Relaxed structures: Pnma PbCl2(001) on Pnma CsPbBr3(010)

4 cells of PbCl2(001) on 2 of CsPbBr3(010), with [1-10] along [100]; the film is strained by +2.5% and −4.7% in the plane and +1.3% along its normal. The learned potential PET-MAD placed the film on the substrate, for up to three pairs of terminations. DFT then relaxed up to 6 Å on each side of the interface, with the rest of the substrate held and the rest of the film rigid, and the same atoms of each slab alone.

The interface (48 Br, 64 Cl, 16 Cs and 48 Pb atoms), relaxed in r2SCAN+rVV10:
176
Lattice="0 8.429 0 -15.877 0 0 0 0 53.76" pbc="T T F"
Br -15.543 0.029 6.862
Br -7.605 0.029 6.862
Br -12.255 4.257 6.867
Br -4.316 4.257 6.867
Cs -7.968 3.66 7.149
Cs -0.029 3.66 7.149
Cs -11.866 7.874 7.15
Cs -3.928 7.874 7.15
Br -10.392 1.664 9.469
Br -2.453 1.664 9.469
Br -9.453 5.88 9.471
Br -1.514 5.88 9.471
Pb -11.917 4.213 9.79
Pb -3.979 4.213 9.79
Pb -15.866 8.424 9.786
Pb -7.927 8.424 9.786
Br -14.374 2.573 10.259
Br -6.435 2.573 10.259
Br -13.409 6.785 10.259
Br -5.47 6.785 10.259
Cs -12.086 0.582 12.821
Cs -4.148 0.582 12.821
Br -11.395 4.184 12.821
Br -3.457 4.184 12.821
Cs -15.698 4.796 12.821
Cs -7.76 4.796 12.821
Br -8.451 8.398 12.821
Br -0.513 8.398 12.821
Br -14.37 2.561 15.352
Br -6.432 2.561 15.352
Br -13.414 6.776 15.352
Br -5.476 6.776 15.352
Pb -7.939 0 15.76
Pb 0 0 15.76
Pb -11.908 4.215 15.76
Pb -3.969 4.215 15.76
Br -10.401 1.653 16.169
Br -2.463 1.653 16.169
Br -9.445 5.868 16.169
Br -1.507 5.868 16.169
Br -15.364 0.031 18.699
Br -7.426 0.031 18.699
Cs -8.117 3.633 18.699
Cs -0.179 3.633 18.699
Br -12.42 4.245 18.699
Br -4.482 4.245 18.699
Cs -11.729 7.847 18.699
Cs -3.791 7.847 18.699
Br -10.401 1.653 21.23
Br -2.463 1.653 21.23
Br -9.445 5.868 21.23
Br -1.507 5.868 21.23
Pb -7.939 0 21.639
Pb 0 0 21.639
Pb -11.908 4.215 21.639
Pb -3.969 4.215 21.639
Br -14.37 2.561 22.047
Br -6.432 2.561 22.047
Br -13.414 6.776 22.047
Br -5.476 6.776 22.047
Br -3.132 3.832 24.548
Br -8.801 8.044 24.475
Cs -3.725 0.163 24.587
Cs -12.251 0.686 24.615
Cs -8.197 4.447 24.56
Br -0.121 0.272 24.679
Br -11.782 4.42 24.733
Cs -15.44 4.783 24.68
Br -6.007 2.257 26.429
Br -5.882 6.395 26.601
Br -1.846 6.265 27.012
Br -9.983 2.153 27.125
Pb -7.895 0.163 27.182
Pb -3.991 4.267 27.2
Br -13.439 6.877 27.273
Br -14.144 2.508 27.422
Pb -0.043 8.39 27.615
Pb -11.868 4.363 27.812
Br -2.065 2.144 28.163
Br -9.489 6.239 28.338
Cl -3.923 6.553 30.014
Cl -15.737 4.591 30.146
Cl -7.772 0.361 30.166
Cl -11.777 2.455 30.199
Cl -0.447 7.848 30.589
Pb -14.638 2.061 30.741
Cl -12.365 5.692 30.713
Pb -6.807 6.102 30.707
Pb -10.691 8.141 30.663
Cl -4.52 1.519 30.751
Cl -8.4 3.59 30.775
Pb -2.656 3.931 30.792
Pb -3.06 8.084 32.23
Cl -13.153 0.095 32.264
Cl -1.258 2.11 32.32
Cl -5.236 4.335 32.306
Cl -9.197 6.435 32.292
Pb -6.848 1.916 32.446
Pb -10.777 3.908 32.449
Pb -14.84 6.109 32.378
Cl -5.9 7.501 33.031
Cl -9.859 1.19 33.05
Cl -13.821 3.351 33.077
Cl -1.868 5.415 33.078
Cl -15.71 0.188 34.691
Cl -3.859 2.301 34.676
Cl -7.837 4.395 34.657
Cl -11.769 6.509 34.677
Pb -12.77 0.802 35.238
Pb -0.862 2.909 35.238
Pb -4.832 5.016 35.238
Pb -8.801 7.123 35.238
Cl -7.162 1.224 35.428
Cl -11.131 3.331 35.428
Cl -15.1 5.439 35.428
Cl -3.193 7.546 35.428
Cl -10.335 0.499 36.839
Cl -14.304 2.607 36.839
Cl -2.397 4.714 36.839
Cl -6.366 6.821 36.839
Pb -4.725 0.92 37.042
Pb -8.695 3.027 37.042
Pb -12.664 5.135 37.042
Pb -0.756 7.242 37.042
Cl -1.737 1.538 37.623
Cl -5.707 3.645 37.623
Cl -9.676 5.752 37.623
Cl -13.645 7.859 37.623
Cl -7.68 0.476 39.246
Cl -11.649 2.584 39.246
Cl -15.619 4.691 39.246
Cl -3.711 6.798 39.246
Pb -14.633 1.979 39.819
Pb -2.725 4.087 39.819
Pb -6.694 6.194 39.819
Pb -10.664 8.301 39.819
Cl -4.368 1.563 40.014
Cl -8.337 3.671 40.014
Cl -12.306 5.778 40.014
Cl -0.398 7.885 40.014
Cl -13.104 0.18 41.434
Cl -1.196 2.288 41.434
Cl -5.166 4.395 41.434
Cl -9.135 6.502 41.434
Pb -6.806 1.861 41.622
Pb -10.775 3.968 41.622
Pb -14.744 6.076 41.622
Pb -2.837 8.183 41.622
Cl -9.765 1.263 42.183
Cl -13.735 3.37 42.183
Cl -1.827 5.477 42.183
Cl -5.796 7.585 42.183
Cl -15.825 0.161 43.833
Cl -3.917 2.268 43.833
Cl -7.886 4.375 43.833
Cl -11.855 6.483 43.833
Pb -12.864 0.811 44.618
Cl -7.223 1.135 44.571
Pb -0.956 2.918 44.618
Cl -11.192 3.242 44.571
Pb -4.925 5.025 44.618
Cl -15.161 5.349 44.571
Pb -8.895 7.132 44.618
Cl -3.253 7.457 44.571
Pb -4.753 0.92 46.069
Pb -8.723 3.028 46.069
Pb -12.692 5.135 46.069
Pb -0.784 7.242 46.069
Cl -10.431 0.459 46.22
Cl -14.4 2.566 46.22
Cl -2.492 4.673 46.22
Cl -6.461 6.78 46.22
Cl -1.901 1.337 46.842
Cl -5.871 3.444 46.842
Cl -9.84 5.551 46.842
Cl -13.809 7.659 46.842

The strained slab of Pnma PbCl2(001) alone (64 Cl and 32 Pb atoms), relaxed in r2SCAN+rVV10:
96
Lattice="0 8.429 0 -15.877 0 0 0 0 30.24" pbc="T T F"
Cl -7.876 0.255 6.701
Cl -11.845 2.36 6.704
Cl -15.814 4.468 6.705
Cl -3.906 6.574 6.705
Cl -4.493 1.476 7.331
Cl -8.464 3.582 7.332
Cl -12.433 5.69 7.333
Cl -0.522 7.796 7.33
Pb -14.694 1.942 7.479
Pb -2.784 4.05 7.478
Pb -6.755 6.159 7.481
Pb -10.725 8.264 7.478
Pb -6.925 1.834 8.935
Pb -10.896 3.941 8.936
Pb -14.864 6.048 8.935
Pb -2.955 8.153 8.935
Cl -13.193 0.046 8.976
Cl -1.284 2.152 8.976
Cl -5.253 4.262 8.976
Cl -9.225 6.369 8.976
Cl -9.883 1.181 9.713
Cl -13.855 3.287 9.713
Cl -1.944 5.393 9.714
Cl -5.914 7.503 9.714
Cl -15.743 0.169 11.368
Cl -3.836 2.278 11.366
Cl -7.802 4.384 11.37
Cl -11.775 6.491 11.365
Pb -12.778 0.77 11.934
Pb -0.871 2.878 11.934
Pb -4.84 4.985 11.934
Pb -8.809 7.092 11.934
Cl -7.17 1.193 12.124
Cl -11.139 3.3 12.124
Cl -15.109 5.407 12.124
Cl -3.201 7.515 12.124
Cl -10.344 0.468 13.536
Cl -14.313 2.575 13.536
Cl -2.405 4.683 13.536
Cl -6.374 6.79 13.536
Pb -4.734 0.889 13.738
Pb -8.703 2.996 13.738
Pb -12.672 5.103 13.738
Pb -0.764 7.211 13.738
Cl -1.746 1.506 14.319
Cl -5.715 3.614 14.319
Cl -9.684 5.721 14.319
Cl -13.653 7.828 14.319
Cl -7.688 0.445 15.942
Cl -11.658 2.553 15.942
Cl -15.627 4.66 15.942
Cl -3.719 6.767 15.942
Pb -14.641 1.948 16.515
Pb -2.734 4.056 16.515
Pb -6.703 6.163 16.515
Pb -10.672 8.27 16.515
Cl -4.376 1.532 16.711
Cl -8.345 3.639 16.711
Cl -12.314 5.747 16.711
Cl -0.407 7.854 16.711
Cl -13.112 0.149 18.131
Cl -1.205 2.256 18.131
Cl -5.174 4.364 18.131
Cl -9.143 6.471 18.131
Pb -6.814 1.83 18.319
Pb -10.784 3.937 18.319
Pb -14.753 6.044 18.319
Pb -2.845 8.152 18.319
Cl -9.774 1.232 18.88
Cl -13.743 3.339 18.88
Cl -1.835 5.446 18.88
Cl -5.804 7.553 18.88
Cl -15.833 0.13 20.53
Cl -3.925 2.237 20.53
Cl -7.894 4.344 20.53
Cl -11.864 6.451 20.53
Pb -12.872 0.779 21.315
Cl -7.231 1.104 21.267
Pb -0.965 2.887 21.315
Cl -11.2 3.211 21.267
Pb -4.934 4.994 21.315
Cl -15.17 5.318 21.267
Pb -8.903 7.101 21.315
Cl -3.262 7.425 21.267
Pb -4.762 0.889 22.766
Pb -8.731 2.996 22.766
Pb -12.7 5.104 22.766
Pb -0.792 7.211 22.766
Cl -10.439 0.427 22.916
Cl -14.408 2.535 22.916
Cl -2.5 4.642 22.916
Cl -6.47 6.749 22.916
Cl -1.91 1.306 23.539
Cl -5.879 3.413 23.539
Cl -9.848 5.52 23.539
Cl -13.817 7.627 23.539

The interface (48 Br, 64 Cl, 16 Cs and 48 Pb atoms), relaxed in r2SCAN+rVV10:
176
Lattice="0 8.429 0 -15.877 0 0 0 0 53.76" pbc="T T F"
Br -14.372 2.503 6.812
Br -6.433 2.503 6.812
Br -13.4 6.724 6.812
Br -5.462 6.724 6.812
Pb -11.95 4.142 7.034
Pb -4.011 4.142 7.034
Pb -15.833 8.354 7.034
Pb -7.895 8.354 7.034
Br -10.271 1.722 7.593
Br -2.333 1.722 7.593
Br -9.568 5.936 7.6
Br -1.63 5.936 7.6
Br -15.362 0.004 9.86
Br -7.423 0.004 9.86
Cs -8.109 3.653 9.911
Cs -0.171 3.653 9.911
Br -12.42 4.221 9.864
Br -4.482 4.221 9.864
Cs -11.724 7.87 9.91
Cs -3.786 7.87 9.91
Br -10.401 1.653 12.457
Br -2.463 1.653 12.457
Br -9.445 5.868 12.457
Br -1.507 5.868 12.457
Pb -7.939 0 12.865
Pb 0 0 12.865
Pb -11.908 4.215 12.865
Pb -3.969 4.215 12.865
Br -14.37 2.561 13.273
Br -6.432 2.561 13.273
Br -13.414 6.776 13.273
Br -5.476 6.776 13.273
Cs -12.086 0.582 15.804
Cs -4.148 0.582 15.804
Br -11.395 4.184 15.804
Br -3.457 4.184 15.804
Cs -15.698 4.796 15.804
Cs -7.76 4.796 15.804
Br -8.451 8.398 15.804
Br -0.513 8.398 15.804
Br -14.37 2.561 18.335
Br -6.432 2.561 18.335
Br -13.414 6.776 18.335
Br -5.476 6.776 18.335
Pb -7.939 0 18.744
Pb 0 0 18.744
Pb -11.908 4.215 18.744
Pb -3.969 4.215 18.744
Br -10.401 1.653 19.152
Br -2.463 1.653 19.152
Br -9.445 5.868 19.152
Br -1.507 5.868 19.152
Br -15.364 0.031 21.683
Br -7.426 0.031 21.683
Cs -8.117 3.633 21.683
Cs -0.179 3.633 21.683
Br -12.42 4.245 21.683
Br -4.482 4.245 21.683
Cs -11.729 7.847 21.683
Cs -3.791 7.847 21.683
Br -9.589 5.892 24.129
Br -10.385 1.795 24.242
Br -2.478 1.541 24.328
Br -1.514 5.838 24.288
Pb -8.014 0.005 24.622
Pb -3.992 4.076 24.628
Br -6.427 2.48 24.665
Pb -15.863 8.383 24.708
Pb -11.985 4.31 24.811
Br -5.588 6.614 24.778
Br -14.4 2.524 25.209
Br -13.345 6.915 25.203
Cs -7.788 4.743 27.034
Br -8.028 0.118 27.483
Cs -11.585 0.783 27.505
Cs -0.423 4.474 27.528
Cs -4.365 8.41 27.518
Br -4.184 3.68 27.59
Br -0.732 8.154 27.703
Br -11.371 4.49 27.771
Cl -13.937 0.855 30.084
Cl -6.186 5.255 30.146
Cl -1.947 2.962 30.191
Cl -10.03 7.225 30.18
Cl -6.525 0.1 30.746
Pb -0.939 0.328 30.714
Cl -10.584 2.064 30.749
Pb -4.88 2.793 30.725
Cl -14.578 4.179 30.675
Cl -2.695 6.304 30.669
Pb -12.867 6.634 30.799
Pb -9.034 4.643 30.896
Cl -3.435 0.747 32.278
Cl -7.375 2.838 32.316
Cl -15.297 6.961 32.318
Pb -9.013 0.372 32.374
Pb -13.105 2.334 32.37
Pb -1.106 4.524 32.435
Cl -11.451 4.833 32.364
Pb -5.061 6.822 32.405
Cl -0.064 1.806 33.11
Cl -4.052 3.982 33.067
Cl -8.146 6.023 33.118
Cl -12.045 8.07 33.073
Cl -6.002 0.785 34.672
Cl -9.956 2.9 34.689
Cl -13.963 5.006 34.708
Cl -2.046 7.12 34.667
Pb -3.029 1.409 35.259
Pb -6.998 3.516 35.259
Pb -10.967 5.623 35.259
Pb -14.937 7.731 35.259
Cl -13.298 1.831 35.449
Cl -1.39 3.939 35.449
Cl -5.359 6.046 35.449
Cl -9.329 8.153 35.449
Cl -0.594 1.107 36.861
Cl -4.563 3.214 36.861
Cl -8.533 5.321 36.861
Cl -12.502 7.428 36.861
Pb -10.861 1.527 37.063
Pb -14.83 3.635 37.063
Pb -2.923 5.742 37.063
Pb -6.892 7.849 37.063
Cl -3.904 0.038 37.644
Cl -7.873 2.145 37.644
Cl -11.842 4.252 37.644
Cl -15.812 6.359 37.644
Cl -13.816 1.084 39.267
Cl -1.908 3.191 39.267
Cl -5.878 5.298 39.267
Cl -9.847 7.405 39.267
Pb -0.923 0.479 39.84
Pb -4.892 2.587 39.84
Pb -8.861 4.694 39.84
Pb -12.83 6.801 39.84
Cl -6.534 0.063 40.036
Cl -10.504 2.171 40.036
Cl -14.473 4.278 40.036
Cl -2.565 6.385 40.036
Cl -3.363 0.788 41.456
Cl -7.332 2.895 41.456
Cl -11.302 5.002 41.456
Cl -15.271 7.109 41.456
Pb -8.973 0.361 41.644
Pb -12.942 2.468 41.644
Pb -1.034 4.576 41.644
Pb -5.003 6.683 41.644
Cl -0.024 1.87 42.205
Cl -3.994 3.977 42.205
Cl -7.963 6.085 42.205
Cl -11.932 8.192 42.205
Cl -6.084 0.768 43.855
Cl -10.053 2.875 43.855
Cl -14.022 4.983 43.855
Cl -2.114 7.09 43.855
Pb -3.123 1.418 44.64
Cl -13.359 1.742 44.592
Pb -7.092 3.525 44.64
Cl -1.451 3.849 44.592
Pb -11.061 5.632 44.64
Cl -5.42 5.957 44.592
Pb -15.031 7.74 44.64
Cl -9.389 8.064 44.592
Pb -10.889 1.528 46.091
Pb -14.859 3.635 46.091
Pb -2.951 5.742 46.091
Pb -6.92 7.849 46.091
Cl -0.689 1.066 46.241
Cl -4.659 3.173 46.241
Cl -8.628 5.28 46.241
Cl -12.597 7.388 46.241
Cl -8.037 1.944 46.864
Cl -12.007 4.051 46.864
Cl -0.099 6.159 46.864
Cl -4.068 8.266 46.864
